Relaxed structures: amorphous Sn51Al38In11 oxide

A learned potential made each cell by melting and quenching, and DFT then relaxed it at 0 K.

A cell of the glass, with its volume free (Al14In4O65Sn19), relaxed in r2SCAN+rVV10:
102
Lattice="10.6691 0 0 0 10.6691 0 0 0 10.6691" pbc="T T T"
Al 9.036 2.5 0.194
O 0.199 2.788 0.226
O 5.103 0.741 0.321
O 1.767 7.47 0.31
Sn 6.084 9.599 0.252
O 2.635 2.321 0.495
O 10.551 9.092 0.462
O 7.264 2.805 0.798
O 2.587 9.784 0.793
O 7.912 8.877 1.078
Sn 3.592 7.832 1.274
Sn 3.42 0.747 1.459
O 7.555 5.323 1.595
O 9.288 1.423 1.699
Al 1.258 2.973 1.687
O 4.478 6.161 1.7
O 5.017 3.292 1.766
Al 0.72 8.154 1.832
O 5.129 9.094 1.936
Sn 8.899 10.242 2.23
Al 6.711 3.76 2.31
O 2.041 4.528 2.294
O 10.264 6.824 2.277
O 1.911 1.49 2.644
O 10.562 3.459 2.785
O 2.257 7.967 2.832
Sn 3.952 4.659 2.906
Sn 8.389 6.618 2.876
O 0.009 9.523 2.889
O 7.043 10.644 3.024
O 4.299 0.43 3.266
Al 9.422 2.338 3.388
O 7.646 2.777 3.51
O 6 4.89 3.641
Al 5.552 9.707 3.622
In 0.513 5.277 3.717
O 7.029 7.733 3.685
O 9.28 0.601 4.131
Sn 3.002 1.568 4.343
O 9.092 5.467 4.298
O 3.734 3.345 4.419
O 4.617 8.371 4.392
O 3.627 6.033 4.499
Al 2.83 7.898 4.609
Sn 5.635 6.637 4.702
Sn 7.38 1.141 4.825
Sn 0.308 10.181 4.815
O 1.125 1.442 5.111
O 1.233 6.856 5.052
O 2.263 9.599 5.106
O 9.459 2.799 5.202
O 9.721 8.703 5.283
O 6.186 10.339 5.348
In 7.896 4.231 5.512
O 1.123 4.251 5.691
O 3.879 0.991 6.004
Al 0.322 2.731 6.033
O 6.653 2.509 6.138
O 6.629 5.722 6.155
Sn 2.425 5.655 6.333
O 3.333 7.49 6.507
Sn 10.332 7.692 6.808
O 7.236 8.172 6.839
O 0.604 10.322 6.861
O 8.179 0.607 7.009
O 3.918 4.578 7.117
Sn 2.678 10.398 7.111
In 4.465 2.552 7.271
O 9.039 6.228 7.269
Sn 6.589 9.893 7.322
O 8.428 3.765 7.571
O 0.165 2.274 7.73
O 1.086 6.589 7.703
Al 7.146 6.654 7.666
O 4.612 9.701 7.698
Al 7.658 2.196 7.89
O 2.832 1.411 8.214
O 5.429 6.543 8.203
Sn 9.972 0.38 8.252
O 9.752 8.984 8.339
Sn 3.977 7.887 8.399
O 6.056 1.954 8.599
Sn 9.829 4.849 8.6
O 2.27 9.051 8.669
Al 4.508 5.088 8.832
O 1.14 4.437 8.986
O 8.704 1.56 9.337
O 3.903 3.428 9.319
O 3.18 6.197 9.272
O 7.156 9.72 9.283
Sn 1.591 2.44 9.402
O 7.658 6.637 9.482
O 0.768 0.431 9.624
Al 1.434 6.255 9.57
O 5.957 4.619 9.849
O 10.348 6.409 9.839
In 9.044 8.074 10.049
O 8.822 4.175 10.158
Al 1.378 9.52 10.179
O 4.684 8.324 10.254
Sn 5.455 2.72 10.448
Al 7.45 5.213 10.496

A cell of the glass, with its volume free (Al14In4O63Sn18), relaxed in r2SCAN+rVV10:
99
Lattice="10.6068 0 0 0 10.6068 0 0 0 10.6068" pbc="T T T"
O 2.187 9.061 0.007
O 3.865 1.71 0.072
O 6.45 3.736 0.248
O 9.038 4.291 0.213
O 3.136 6.539 0.366
O 9.639 9.484 0.359
O 0.784 0.709 0.494
O 1.642 3.618 0.673
In 5.224 5.66 0.739
O 8.641 1.335 0.847
In 8.235 7.627 0.874
Sn 0.056 4.789 1.264
Sn 7.882 3.113 1.447
O 7.346 9.503 1.354
O 4.744 9.889 1.372
Al 9.994 0.318 1.461
Al 4.394 0.995 1.626
O 6.327 7.181 1.674
O 9.705 6.519 1.806
O 5.737 2.004 2.149
In 2.844 9.195 2.157
Al 5.918 8.903 2.332
O 9.71 3.375 2.402
O 3.045 0.703 2.751
O 1.266 5.596 2.778
O 7.273 4.317 2.968
O 4.653 5.099 2.978
O 1.073 8.708 3.014
O 10.303 0.513 3.151
O 4.435 8.188 3.225
Sn 0.004 7.11 3.536
O 7.917 1.727 3.734
Sn 5.631 3.271 3.682
O 9.186 8.508 3.723
O 1.214 2.73 3.871
O 3.637 2.989 4.023
Sn 2.428 4.537 3.974
O 6.629 9.396 4.048
Sn 9.834 2.326 4.113
Al 2.46 1.474 4.282
Sn 5.073 6.667 4.294
O 7.068 6.685 4.413
Al 7.885 5.047 4.529
O 9.536 5.913 4.698
Sn 0.023 9.843 4.697
Al 7.835 8.3 4.894
O 5.346 1.592 5.017
O 3.222 6.192 4.965
Sn 7.087 0.534 5.13
O 1.989 10.407 5.066
O 9.006 3.776 5.35
O 6.361 4.177 5.406
O 0.462 8.033 5.569
O 10.38 1.182 5.748
O 1.336 4.701 5.66
O 8.735 9.912 5.721
O 2.564 1.958 6.13
Al 10.242 4.882 6.054
O 7.657 1.977 6.517
O 5.143 6.777 6.509
Sn 4.531 2.458 6.632
O 3.557 4.18 6.69
Al 3.632 5.91 6.704
O 7.748 7.949 6.691
Al 1.844 3.423 6.899
O 6.534 10.291 6.874
Al 7.174 3.625 7.13
In 2.607 10.382 7.101
O 0.103 3.435 7.276
Al 0.252 7.694 7.274
Sn 9.457 1.885 7.422
O 10.258 6.038 7.424
O 7.582 5.332 7.471
Al 8.194 9.518 7.513
O 4.214 0.944 7.833
Sn 6.62 7.01 8.031
O 5.708 3.2 8.07
O 1.65 8.58 8.068
O 2.766 6.256 8.199
O 9.789 8.75 8.196
O 4.214 9.186 8.224
Al 5.538 10.404 8.329
O 8.471 3.306 8.467
O 8.889 0.373 8.597
O 1.265 0.676 8.57
O 2.21 3.275 8.676
Sn 9.181 5.151 8.975
O 6.978 9.202 8.976
Sn 3.376 7.865 9.409
O 5.254 6.905 9.462
Sn 0.502 9.651 9.548
O 8.1 6.735 9.597
O 6.108 1.017 9.654
Al 5.307 2.777 9.833
Sn 2.423 4.982 9.819
O 0.467 5.619 9.977
Sn 1.975 1.924 10.134
O 4.232 4.245 10.134
Sn 7.676 10.585 10.311

A cell of the glass, with its volume free (Al14In4O65Sn19), relaxed in r2SCAN+rVV10:
102
Lattice="10.6561 0 0 0 10.6561 0 0 0 10.6561" pbc="T T T"
Sn 5.485 6.315 0.246
Sn 8.616 6.602 0.213
O 1.416 2.814 0.267
O 7.113 5.126 0.484
O 5.079 8.163 0.458
O 0.514 10.544 0.533
O 8.341 10.246 0.85
In 8.57 1.627 1.062
Sn 1.255 8.867 1.377
O 4.739 2.688 1.498
O 1.352 6.91 1.637
O 3.209 9.371 1.673
O 9.906 2.966 1.79
O 7.568 7.53 1.838
O 5.71 0.26 1.959
O 2.406 4.524 2.006
O 9.398 5.791 1.964
Al 1.017 3.198 2.052
O 4.969 5.71 2.159
Sn 7.052 9.493 2.166
Al 4.118 4.14 2.32
O 9.963 8.678 2.332
O 1.941 1.94 2.741
O 7.526 2.16 2.941
Al 9.214 7.189 2.998
In 8.762 4.085 3.104
Sn 5.344 1.619 3.291
O 5.624 8.503 3.32
Sn 1.45 6.079 3.42
O 1.514 9.642 3.53
O 0.447 4.297 3.649
Sn 6.19 6.596 3.57
Sn 3.686 9.097 3.581
O 8.21 10.158 3.757
O 4.626 3.418 3.901
O 6.989 4.803 3.919
O 3.786 0.434 4.047
O 3.022 7.205 3.966
Sn 10.228 9.455 4.143
O 10.501 7.099 4.288
O 7.989 7.341 4.336
Sn 1.82 0.993 4.376
O 10.374 0.792 4.455
Sn 8.289 1.341 4.741
O 6.222 1.025 5.035
O 9.193 3.226 5.013
O 5.094 5.899 5.123
Al 5.64 4.19 5.195
O 1.96 5.371 5.402
Al 0.658 4.047 5.456
O 4.159 8.679 5.607
O 1.596 2.551 5.778
Sn 3.402 6.707 6.014
O 9.671 9.199 6.014
O 1.704 10.431 6.036
O 6.845 3.167 6.057
Sn 8.649 7.513 6.265
Al 8.43 3.918 6.546
Al 5.59 1.82 6.578
O 4.546 3.448 6.61
O 8.896 1.142 6.702
O 7.815 5.671 6.744
O 3.953 0.96 6.806
O 10.269 4.42 6.861
Sn 3.299 9.717 7.036
In 0.04 0.292 7.128
O 6.827 8.037 7.071
O 2.178 7.94 7.227
Sn 2.799 2.488 7.476
O 4.591 6.202 7.593
O 9.994 7.05 7.685
O 6.3 0.761 7.823
Al 6.425 6.353 7.788
O 8.293 3.255 8.213
O 2.582 4.317 8.2
Al 10.214 5.4 8.293
Al 4.44 4.503 8.411
O 1.436 1.392 8.455
Sn 8.048 1.315 8.555
O 4.343 9.099 8.599
O 6.204 4.789 8.675
Sn 6.375 9.273 8.71
O 0.179 9.713 8.718
Sn 0.897 7.886 8.829
O 8.24 9.899 8.859
O 4.354 2.707 9.022
O 0.861 5.941 9.359
O 6.898 7.232 9.456
Al 7.502 4.082 9.624
O 9.033 5.127 9.573
O 9.578 1.192 9.83
Al 9.624 9.953 10.141
O 4.094 5.167 10.153
O 2.235 8.497 10.192
Al 1.508 1.136 10.268
O 7.053 2.377 10.305
In 2.119 4.678 10.338
O 5.672 10.378 10.262
O 3.207 0.505 10.402
O 9.903 8.083 10.399
Sn 4.988 1.565 10.498
Al 3.872 9.379 10.543

A cell of the glass, with its volume free (Al14In4O65Sn19), relaxed in r2SCAN+rVV10:
102
Lattice="10.7123 0 0 0 10.7123 0 0 0 10.7123" pbc="T T T"
O 1.977 10.125 0.062
Sn 8.604 3.359 0.236
O 4.981 3.599 0.247
O 9.085 1.426 0.301
Sn 5.59 5.546 0.417
O 0.875 7.083 0.541
O 6.513 1.416 0.878
O 1.322 4.269 0.949
Sn 5.832 9.169 0.926
O 0.989 1.663 1.102
O 7.302 4.577 1.209
O 6.363 7.309 1.179
Sn 2.792 0.831 1.467
Sn 2.351 5.943 1.473
In 0.904 8.928 1.489
Al 5.383 2.607 1.728
O 4.368 9.901 1.968
In 8.313 0.717 2.111
Al 0.495 3.069 2.078
O 9.418 3.415 2.105
O 4.277 5.527 2.074
O 2.711 7.819 2.105
O 3.96 1.968 2.453
O 7.122 9.529 2.611
O 9.269 6.109 2.727
Al 8.137 4.693 2.853
O 1.983 10.277 2.915
In 7.875 7.618 2.993
O 10.026 0.37 3.114
O 5.872 3.57 3.2
O 10.582 8.42 3.221
O 1.385 5.694 3.338
O 6.881 5.925 3.541
O 6.91 1.179 3.641
O 1.21 2.846 3.588
Sn 3.478 8.897 3.56
Al 10.664 6.678 3.651
Sn 4.982 5.521 3.931
O 8.244 3.737 4.392
Sn 0.527 10.208 4.42
Al 1.709 4.16 4.543
Sn 6.572 10.164 4.626
O 3.437 4.494 4.673
O 4.376 7.405 4.684
O 4.558 10.267 4.712
Sn 6.496 2.683 4.909
O 7.442 8.398 5.011
O 2.016 8.693 5.031
O 10.027 6.807 5.291
O 0.292 4.634 5.476
O 1.84 0.589 5.635
O 5.62 4.685 5.717
O 9.761 9.778 5.744
O 4.719 2.054 5.819
Al 3.659 0.521 6.106
O 7.236 0.546 6.141
Sn 9.294 3.808 6.054
Al 3.951 3.643 6.184
O 9.982 1.969 6.372
O 2.218 3.306 6.399
Sn 8.883 7.992 6.426
Sn 3.112 8.004 6.59
O 7.409 3.157 6.693
Al 0.338 6.013 6.688
O 2.166 6.21 6.728
O 4.009 9.733 7.136
Sn 8.992 0.308 7.176
Sn 1.178 1.818 7.25
O 7.798 6.402 7.16
Sn 6.009 5.696 7.459
O 10.632 7.608 7.476
O 9.764 4.995 7.578
O 4.464 6.921 7.696
O 3.031 1.156 7.848
O 4.56 4.208 7.893
O 8.338 9.214 7.971
O 0.136 0.176 8.087
Al 7.038 2.509 8.249
Sn 3.088 5.587 8.596
O 2.277 8.463 8.607
O 7.894 1.049 8.731
O 5.583 1.877 8.942
O 0.424 2.596 9.015
Al 8.645 5.499 8.973
O 1.132 5.725 9.007
Sn 3.304 10.252 9.11
O 7.774 3.787 9.151
O 2.655 3.778 9.396
O 6.586 5.937 9.387
Sn 0.473 7.641 9.385
Al 4.122 2.766 9.574
O 9.079 7.13 9.619
Al 8.598 8.814 9.686
Al 6.522 0.591 9.915
Al 0.872 4.119 9.876
O 5.185 9.945 9.854
In 0.148 0.746 10.122
O 9.847 4.676 10.194
O 10.208 9.321 10.343
O 3.544 1.278 10.36
O 3.705 6.208 10.432
O 7.494 9.803 10.637

A cell of the glass, with its volume free (Al14In4O65Sn19), relaxed in r2SCAN+rVV10:
102
Lattice="10.6962 0 0 0 10.6962 0 0 0 10.6962" pbc="T T T"
Al 7.393 0.474 0.028
O 5.822 7.489 0.172
Al 9.024 8.895 0.24
Sn 0.211 0.597 0.345
O 3.366 1.641 0.31
Sn 3.716 3.719 0.306
O 3.696 5.791 0.284
O 8.901 7.123 0.38
O 4.674 10.211 0.641
O 1.757 4.041 0.868
O 7.456 9.526 0.91
Al 2.595 6.992 1.047
Sn 7.277 6.268 1.115
Sn 6.722 3.136 1.252
O 10.172 9.674 1.277
O 6.372 1.177 1.376
O 1.931 10.479 1.438
Al 4.598 1.158 1.54
O 6.047 4.926 1.737
Sn 5.577 8.813 1.702
O 0.439 1.712 2.015
O 4.599 2.972 2.062
O 1.394 7.305 2.245
Al 0.992 3.352 2.284
O 3.881 7.849 2.318
O 8.213 2.818 2.567
O 6.831 7.484 2.689
Al 2.067 0.96 2.888
In 0.645 9.18 2.89
O 3.855 0.568 3.025
O 10.599 4.43 3.043
O 8.209 5.457 2.96
O 2.223 2.71 3.377
O 9.728 7.924 3.367
O 6.114 9.687 3.503
Al 8.252 1.428 3.694
Al 9.017 3.982 3.681
O 2.912 5.462 3.714
In 0.339 6.342 3.725
Sn 8.02 8.821 3.749
O 8.891 10.539 3.707
O 1.257 0.069 4.195
O 6.631 1.586 4.341
Sn 3.712 3.702 4.318
Sn 3.441 7.392 4.284
Sn 6.813 5.857 4.419
O 9.426 2.386 4.634
Sn 5.008 0.235 4.657
O 1.554 8.107 4.666
O 5.634 4.236 4.794
O 5.293 7.098 5.051
O 8.384 4.665 5.284
O 7.876 7.494 5.255
O 3.734 9.461 5.307
O 4.142 1.947 5.418
O 0.335 5.578 5.656
Sn 1.779 9.762 5.959
In 10.552 1.626 6.145
In 6.511 2.575 6.142
O 2.602 3.864 6.168
O 3.196 6.555 6.211
O 6.072 0.245 6.382
O 10.441 9.982 6.42
Al 9.625 4.929 6.54
Al 1.886 5.45 6.518
O 1.764 1.075 6.761
Al 4.785 6.776 6.934
O 6.459 6.051 7.018
Al 7.751 7.253 6.974
O 10.344 3.504 7.326
Sn 3.258 2.306 7.38
O 2.114 8.658 7.547
O 9.007 1.184 7.588
O 5.084 3.124 7.554
O 9.047 6.243 7.627
O 7.616 8.845 7.714
O 7.641 3.532 7.754
Sn 9.267 9.943 8.025
Sn 5.588 10.003 8.011
O 1.311 5.887 8.13
O 4.932 8.149 8.168
O 3.827 0.367 8.423
O 4.503 5.794 8.518
Sn 6.106 4.562 8.584
Sn 9.157 2.769 8.919
O 2.715 3.492 9.083
Sn 1.258 7.863 9.061
O 6.575 0.355 9.234
O 9.897 8.197 9.168
Al 9.064 6.269 9.446
O 1.152 10.102 9.615
Sn 1.104 4.577 9.687
O 0.185 2.195 9.82
O 9.821 4.666 9.755
O 7.401 5.592 9.785
Al 4.489 7.06 9.77
O 9.07 10.527 9.979
O 5.564 3.486 10.229
Sn 3.034 10.429 10.229
O 3.08 8.189 10.261
O 1.145 6.513 10.545
O 8.071 2.245 10.562

A cell of the glass, with its volume free (Al14In4O65Sn19), relaxed in r2SCAN+rVV10:
102
Lattice="10.5994 0 0 0 10.5994 0 0 0 10.5994" pbc="T T T"
Al 2.139 3.581 0.133
O 5.542 9.449 0.087
O 2.598 5.239 0.32
Sn 9.941 7.398 0.279
O 2.455 8.749 0.527
O 6.309 1.942 0.695
O 3.208 2.284 0.725
O 0.474 3.39 0.694
O 4.394 7.013 0.682
O 10.525 9.365 0.722
Al 9.26 4.141 0.793
Sn 5.834 5.605 0.887
O 8.291 8.388 1.294
O 9.619 1.19 1.355
O 7.428 4.4 1.368
Al 8.905 10.19 1.442
Sn 4.338 8.773 1.622
O 1.542 0.491 1.724
O 4.177 0.144 1.806
O 0.305 7.097 2.037
O 4.815 4.26 2.126
Al 3.046 1.389 2.291
Sn 0.286 2.267 2.395
Sn 6.367 2.948 2.401
Sn 1.21 9.047 2.351
O 6.6 6.74 2.461
O 9.838 4.285 2.556
O 2.256 2.998 2.937
Al 7.34 8.397 2.891
O 8.019 10.13 3.011
Al 0.186 5.73 3.174
O 2.912 8.571 3.204
O 5.606 8.898 3.173
O 8.233 2.578 3.304
Al 3.358 4.593 3.252
O 5.853 1.51 3.739
O 4.057 6.196 3.674
O 1.771 5.429 3.78
O 10.546 9.494 3.756
O 3.14 0.822 4.062
Al 8.606 4.278 4.076
O 6.77 4.524 4.242
O 0.552 1.672 4.308
Sn 7.707 0.991 4.427
Sn 5.852 6.506 4.372
O 9.636 5.767 4.474
O 4.026 3.554 4.617
O 7.495 7.716 4.63
In 4.709 10.146 4.596
In 2.64 7.232 4.926
Sn 2.413 2.368 5.097
Sn 0.292 10.478 5.464
O 8.989 3.605 5.616
O 6.742 10.209 5.581
O 4.584 7.965 5.693
O 1.933 9.235 5.819
O 9.172 0.899 5.853
Sn 5.648 3.687 5.861
O 5.359 5.644 6.145
O 6.873 2.084 6.222
In 0.008 4.84 6.259
O 1.705 3.612 6.413
Sn 7.708 8.632 6.421
O 1.348 6.606 6.479
O 9.695 8.941 6.463
O 4.506 0.206 6.609
O 1.638 1.064 6.76
Al 8.762 2.479 6.95
Al 6.195 0.624 7.273
O 4.46 3.177 7.287
Al 4.836 7.028 7.291
O 9.465 6.238 7.375
O 6.729 7.215 7.502
Sn 2.924 9.944 7.485
Sn 0.209 7.741 7.687
O 10.196 3.209 7.766
Al 1.174 2.492 7.937
O 7.382 4.176 7.998
O 6.934 9.705 7.99
O 8.184 1.532 8.341
O 3.771 8.245 8.3
O 3.878 5.858 8.357
O 1.118 9.392 8.421
Al 3.963 4.115 8.628
Sn 7.984 5.954 8.651
O 5.648 1.412 8.767
O 2.373 3.334 8.989
O 8.971 8.009 9.169
O 3.059 0.33 9.258
O 0.353 1.27 9.352
Sn 6.83 2.854 9.475
O 0.886 7.012 9.513
Al 9.227 1.352 9.826
Sn 7.205 8.895 9.825
O 5.315 4.215 9.894
Sn 2.908 6.908 9.852
O 6.773 6.781 10.056
Sn 1.399 10.414 10.216
O 8.662 2.952 10.294
O 9.249 5.6 10.396
O 8.285 10.507 10.397
In 4.673 0.88 10.495
